Relaxed structures: Fm-3m Au(100) on I41/amd ZrSiO4(110)

10 cells of Au(100) on 3 of ZrSiO4(110), with [01-1] along [001]; the film is strained by +3.0% and −3.6% in the plane and +0.2% along its normal. The learned potential PET-MAD placed the film on the substrate, for up to three pairs of terminations. DFT then relaxed up to 6 Å on each side of the interface, with the rest of the substrate held and the rest of the film rigid, and the same atoms of each slab alone.

The strained slab of Fm-3m Au(100) alone (Au60), relaxed in r2SCAN+rVV10:
60
Lattice="3.233 5.0422 0 -13.4123 5.0422 0 0 0 24" pbc="T T F"
Au -1.002 1.84 6.889
Au -3.362 3.353 6.889
Au -9.697 3.857 6.889
Au 0.614 4.361 6.889
Au -5.721 4.866 6.889
Au -12.056 5.37 6.889
Au -1.745 5.874 6.889
Au -8.08 6.378 6.889
Au -4.104 7.387 6.889
Au -10.439 7.891 6.889
Au -2.991 1.336 8.915
Au 0.984 2.345 8.915
Au -5.35 2.849 8.915
Au -1.375 3.857 8.915
Au -7.71 4.362 8.915
Au 2.601 4.866 8.915
Au -3.734 5.37 8.915
Au -10.069 5.874 8.915
Au -6.093 6.883 8.915
Au -8.452 8.395 8.915
Au -1.003 1.841 10.972
Au -3.362 3.354 10.972
Au -9.697 3.858 10.972
Au 0.614 4.362 10.972
Au -5.721 4.866 10.972
Au -12.056 5.371 10.972
Au -1.746 5.875 10.972
Au -8.081 6.379 10.972
Au -4.105 7.387 10.972
Au -10.44 7.892 10.972
Au -2.99 1.337 13.03
Au 0.986 2.345 13.03
Au -5.349 2.85 13.03
Au -1.374 3.858 13.03
Au -7.708 4.362 13.03
Au 2.602 4.866 13.03
Au -3.733 5.371 13.03
Au -10.067 5.875 13.03
Au -6.092 6.883 13.03
Au -8.451 8.396 13.03
Au -1.006 1.835 15.105
Au -3.366 3.348 15.105
Au -9.7 3.852 15.105
Au 0.61 4.356 15.105
Au -5.725 4.861 15.105
Au -12.06 5.365 15.105
Au -1.749 5.869 15.105
Au -8.084 6.373 15.105
Au -4.108 7.382 15.105
Au -10.443 7.886 15.105
Au -2.992 1.332 17.156
Au 0.983 2.34 17.156
Au -5.352 2.845 17.156
Au -1.376 3.853 17.156
Au -7.711 4.357 17.156
Au 2.6 4.862 17.156
Au -3.735 5.366 17.156
Au -10.07 5.87 17.156
Au -6.094 6.878 17.156
Au -8.453 8.391 17.156
